Relaxed crystal structures

Rb2WS4 (Pnma), relaxed in r2SCAN+rVV10:
{"group": "Pnma", "cell": {"a": 9.624, "b": 6.993, "c": 12.384}, "sites": [["Rb", "4c", 0.0412, 0.25, 0.1664], ["Rb", "4c", 0.3404, 0.25, 0.8908], ["W", "4c", 0.2517, 0.25, 0.5727], ["S", "4c", 0.213, 0.25, 0.3984], ["S", "4c", 0.4764, 0.25, 0.6075], ["S", "8d", 0.1549, 0.503, 0.6438]]}

Cs2WS4 (Pnma), relaxed in r2SCAN+rVV10:
{"group": "Pnma", "cell": {"a": 10.023, "b": 7.22, "c": 12.746}, "sites": [["Cs", "4c", 0.0371, 0.25, 0.1687], ["Cs", "4c", 0.3409, 0.25, 0.8964], ["W", "4c", 0.2512, 0.25, 0.5784], ["S", "4c", 0.2085, 0.25, 0.4098], ["S", "4c", 0.4677, 0.25, 0.6066], ["S", "8d", 0.1618, 0.0034, 0.6492]]}

Ra2GeS4 (Pnma), relaxed in r2SCAN+rVV10:
{"group": "Pnma", "cell": {"a": 9.224, "b": 6.939, "c": 12.333}, "sites": [["Ra", "4c", 0.0203, 0.25, 0.1699], ["Ra", "4c", 0.3682, 0.25, 0.9079], ["Ge", "4c", 0.2673, 0.25, 0.5759], ["S", "4c", 0.0044, 0.25, 0.8992], ["S", "4c", 0.1896, 0.25, 0.4064], ["S", "8d", 0.1732, 0.5107, 0.6469]]}
